Relaxed surfaces of Ru7B3 (P63mc)

Miller indices refer to the conventional cell with roughly a = 7.4 Å, c = 4.7 Å. A slab's termination, or an adsorbate's site, needn't be the most stable one. Unless it was free, the lattice is the bulk crystal's, which may come from another functional.

A (10-10) slab with B3Ru5 beyond the crystal's formula (B24Ru54), relaxed in PBEsol:
78
Lattice="4.6871 0 0 0 14.8466 0 0 0 26.1675" pbc="T T F"
Ru 2 11.135 7.425
B 3.345 9.477 7.647
B 3.345 12.793 7.647
Ru 0.809 1.314 7.67
Ru 0.809 6.109 7.67
Ru 0.799 8.776 7.665
Ru 0.799 13.494 7.665
B 3.579 2.088 7.956
B 3.579 5.335 7.956
Ru 3.237 7.437 8.24
Ru 3.237 14.833 8.24
Ru 4.437 11.135 8.497
Ru 4.65 3.712 8.851
B 1.252 7.436 9.144
B 1.252 14.833 9.144
Ru 2.305 2.311 9.581
Ru 2.305 5.113 9.581
Ru 2.322 9.756 9.602
Ru 2.322 12.513 9.602
Ru 4.663 1.386 10.179
Ru 4.663 6.037 10.179
Ru 4.656 8.873 10.174
Ru 4.656 13.397 10.174
B 3.746 11.135 10.536
B 3.574 3.712 10.614
Ru 2.379 0.003 10.949
Ru 2.379 7.42 10.949
Ru 0.89 3.712 11.51
Ru 0.891 11.135 11.571
B 1.263 1.6 11.871
B 1.263 5.824 11.871
B 1.272 9.031 11.865
B 1.272 13.238 11.865
Ru 3.21 2.365 12.298
Ru 3.21 5.058 12.298
Ru 3.219 9.792 12.284
Ru 3.219 12.477 12.284
Ru 0.015 7.427 12.53
Ru 0.015 14.843 12.53
Ru 2.359 7.427 13.638
Ru 2.359 14.843 13.638
Ru 0.867 2.365 13.87
Ru 0.867 5.058 13.87
Ru 0.875 9.792 13.884
Ru 0.875 12.477 13.884
B 3.607 1.6 14.296
B 3.607 5.824 14.296
B 3.616 9.031 14.302
B 3.616 13.238 14.302
Ru 3.235 11.135 14.597
Ru 3.233 3.712 14.658
Ru 0.035 0.003 15.218
Ru 0.035 7.42 15.218
B 1.23 3.712 15.553
B 1.403 11.135 15.632
Ru 2.32 1.386 15.988
Ru 2.32 6.037 15.988
Ru 2.313 8.873 15.993
Ru 2.313 13.397 15.993
Ru 4.648 2.311 16.586
Ru 4.648 5.113 16.586
Ru 4.666 9.756 16.565
Ru 4.666 12.513 16.565
B 3.595 7.436 17.023
B 3.595 14.833 17.023
Ru 2.306 3.712 17.316
Ru 2.093 11.135 17.671
Ru 0.893 7.437 17.927
Ru 0.893 14.833 17.927
B 1.236 2.088 18.212
B 1.236 5.335 18.212
Ru 3.152 1.314 18.497
Ru 3.152 6.109 18.497
Ru 3.143 8.776 18.502
B 1.002 9.477 18.52
B 1.002 12.793 18.52
Ru 3.143 13.494 18.502
Ru 4.344 11.135 18.743

A (10-10) slab with Ru2 beyond the crystal's formula (B24Ru58), relaxed in PBEsol:
82
Lattice="4.6871 0 0 0 14.8466 0 0 0 28.3876" pbc="T T F"
Ru 4.349 0 7.571
Ru 2.017 0 8.378
Ru 2.051 7.423 8.516
B 3.425 1.644 8.712
Ru 0.8 2.261 8.715
Ru 0.8 12.585 8.715
B 3.425 13.203 8.712
Ru 0.791 5.05 8.764
B 3.372 5.744 8.774
B 3.372 9.102 8.774
Ru 0.791 9.797 8.764
Ru 3.254 3.68 9.388
Ru 3.254 11.167 9.388
Ru 4.494 7.423 9.617
Ru 4.682 0 10.064
B 1.245 3.707 10.214
B 1.245 11.139 10.214
Ru 2.374 1.391 10.661
Ru 2.338 6.055 10.691
Ru 2.338 8.792 10.691
Ru 2.374 13.456 10.661
Ru 0.017 2.33 11.289
Ru 4.68 5.157 11.277
Ru 4.68 9.69 11.277
Ru 0.017 12.517 11.289
B 3.767 7.423 11.645
B 3.575 0 11.813
Ru 2.406 3.723 12.02
Ru 2.406 11.123 12.02
Ru 0.93 0 12.636
Ru 0.912 7.423 12.671
B 1.312 2.134 12.979
B 1.301 5.32 12.972
B 1.301 9.526 12.972
B 1.312 12.712 12.979
Ru 3.23 1.355 13.42
Ru 3.241 6.086 13.396
Ru 3.241 8.761 13.396
Ru 3.23 13.491 13.42
Ru 0.052 3.726 13.646
Ru 0.052 11.12 13.646
Ru 2.396 3.726 14.742
Ru 2.396 11.12 14.742
Ru 0.886 1.355 14.968
Ru 0.898 6.086 14.992
Ru 0.898 8.761 14.992
Ru 0.886 13.491 14.968
B 3.656 2.134 15.409
B 3.644 5.32 15.416
B 3.644 9.526 15.416
B 3.656 12.712 15.409
Ru 3.256 7.423 15.716
Ru 3.273 0 15.752
Ru 0.062 3.723 16.367
Ru 0.062 11.123 16.367
B 1.231 0 16.575
B 1.424 7.423 16.743
Ru 2.361 2.33 17.099
Ru 2.337 5.157 17.11
Ru 2.337 9.69 17.11
Ru 2.361 12.517 17.099
Ru 0.03 1.391 17.727
Ru 4.681 6.055 17.696
Ru 4.681 8.792 17.696
Ru 0.03 13.456 17.727
B 3.588 3.707 18.173
B 3.588 11.139 18.173
Ru 2.339 0 18.323
Ru 2.15 7.423 18.771
Ru 0.91 3.68 18.999
Ru 0.91 11.167 18.999
Ru 3.134 5.05 19.624
B 1.028 5.744 19.614
B 1.028 9.102 19.614
Ru 3.134 9.797 19.624
B 1.082 1.644 19.675
Ru 3.144 2.261 19.673
Ru 3.144 12.585 19.673
B 1.082 13.203 19.675
Ru 4.395 7.423 19.871
Ru 4.36 0 20.009
Ru 2.005 0 20.816

A (10-10) slab with B3Ru3 beyond the crystal's formula (B24Ru52), relaxed in PBEsol:
76
Lattice="7.4233 0 0 0 9.3742 0 0 0 26.1675" pbc="T T F"
Ru 3.756 7.163 7.475
B 1.991 6.037 7.638
Ru 1.432 4.001 7.705
Ru 1.389 8.463 7.655
Ru 6.094 8.513 7.673
B 2.067 1.116 7.925
B 5.39 1.064 7.971
B 5.352 5.808 7.954
Ru 0.036 1.47 8.329
Ru 7.353 6.096 8.373
Ru 3.705 0.081 8.672
Ru 3.676 4.776 8.821
B 7.288 3.549 8.941
B 0.027 8.089 9.133
Ru 5.122 2.417 9.498
Ru 2.334 2.412 9.558
Ru 2.351 7.092 9.652
Ru 5.072 7.072 9.684
Ru 1.397 0.063 10.157
Ru 6.043 0.055 10.169
Ru 1.374 4.713 10.203
Ru 6.004 4.71 10.164
B 3.758 1.116 10.564
B 3.692 5.723 10.649
Ru 7.409 2.368 10.881
Ru 0.006 6.996 10.969
Ru 3.719 3.803 11.518
Ru 3.689 8.565 11.53
B 5.809 8.104 11.85
B 1.584 3.426 11.877
B 5.836 3.454 11.909
B 1.606 8.114 11.859
Ru 2.363 1.492 12.285
Ru 5.06 1.516 12.281
Ru 2.361 6.175 12.322
Ru 5.053 6.17 12.323
Ru 7.422 0.007 12.493
Ru 0.005 4.69 12.57
Ru 0.002 2.341 13.633
Ru 7.414 7.044 13.647
Ru 5.043 8.545 13.834
Ru 2.362 3.826 13.864
Ru 5.065 3.837 13.89
Ru 2.358 8.521 13.867
B 1.609 1.102 14.286
B 5.814 1.095 14.293
B 1.583 5.751 14.309
B 5.836 5.766 14.292
Ru 3.694 1.523 14.617
Ru 3.717 6.149 14.666
Ru 0.016 9.355 15.185
Ru 7.417 4.7 15.307
B 3.71 8.076 15.515
B 3.754 3.443 15.604
Ru 1.415 2.401 16.002
Ru 6.047 2.393 15.996
Ru 1.369 7.061 15.972
Ru 6.023 7.059 16.013
Ru 5.078 0.045 16.484
Ru 2.358 0.057 16.519
Ru 2.341 4.758 16.61
Ru 5.125 4.754 16.663
B 0.037 1.063 17.028
B 7.281 5.887 17.241
Ru 3.679 7.117 17.342
Ru 3.711 2.418 17.495
Ru 0.044 3.807 17.842
Ru 7.359 8.447 17.803
B 5.395 3.403 18.193
B 2.075 3.455 18.242
B 5.357 8.144 18.208
Ru 1.397 1.429 18.512
Ru 6.106 1.482 18.498
Ru 1.434 6.343 18.463
B 1.997 8.38 18.529
Ru 3.766 0.125 18.695

A (10-10) slab with B3Ru3 beyond the crystal's formula (B24Ru52), relaxed in PBEsol:
76
Lattice="4.6871 0 0 0 14.8466 0 0 0 26.1675" pbc="T T F"
Ru 2.06 11.112 7.423
Ru 0.78 6.108 7.674
Ru 0.799 8.78 7.674
B 3.378 9.479 7.651
B 3.357 12.845 7.675
Ru 0.785 13.417 7.683
B 3.565 5.328 7.974
B 3.884 1.967 8.183
Ru 3.232 7.44 8.257
Ru 3.236 0.024 8.414
Ru 4.48 11.138 8.563
Ru 4.684 3.711 8.871
B 1.181 0.133 8.959
B 1.247 7.428 9.146
Ru 2.313 2.313 9.587
Ru 2.27 5.088 9.577
Ru 2.33 9.752 9.608
Ru 2.278 12.483 9.611
Ru 4.623 13.423 10.139
Ru 4.67 1.369 10.185
Ru 4.649 6.046 10.2
Ru 4.656 8.853 10.183
B 3.568 3.701 10.603
B 3.725 11.133 10.565
Ru 2.332 14.839 10.909
Ru 2.364 7.413 10.951
Ru 0.87 3.687 11.509
Ru 0.872 11.13 11.568
B 1.258 13.235 11.842
B 1.277 1.578 11.905
B 1.244 5.821 11.887
B 1.27 9.02 11.876
Ru 3.192 2.363 12.299
Ru 3.188 5.058 12.29
Ru 3.213 9.792 12.299
Ru 3.199 12.48 12.282
Ru 4.682 7.422 12.537
Ru 0.006 14.823 12.527
Ru 2.339 0.001 13.63
Ru 2.35 7.447 13.64
Ru 0.845 2.366 13.877
Ru 0.848 5.06 13.868
Ru 0.855 9.789 13.885
Ru 0.869 12.478 13.869
B 3.588 1.603 14.28
B 3.621 5.845 14.262
B 3.601 9.035 14.326
B 3.613 13.25 14.292
Ru 3.216 11.14 14.6
Ru 3.213 3.737 14.658
Ru 0.021 0.011 15.217
Ru 4.676 7.431 15.259
B 1.225 3.723 15.565
B 1.381 11.137 15.602
Ru 2.306 1.378 15.967
Ru 2.327 6.054 15.983
Ru 2.279 8.847 16.028
Ru 2.313 13.416 15.984
Ru 4.614 2.336 16.591
Ru 4.656 5.111 16.58
Ru 4.621 9.787 16.556
Ru 4.674 12.517 16.56
B 3.59 14.842 17.022
B 3.525 7.29 17.208
Ru 2.341 3.712 17.296
Ru 2.136 11.132 17.604
Ru 0.892 7.399 17.753
Ru 0.888 14.83 17.911
B 1.541 5.457 17.985
B 1.221 2.095 18.193
Ru 3.123 1.315 18.493
Ru 3.128 8.853 18.484
B 1.014 9.425 18.492
B 1.034 12.791 18.516
Ru 3.143 13.49 18.493
Ru 4.404 11.158 18.745
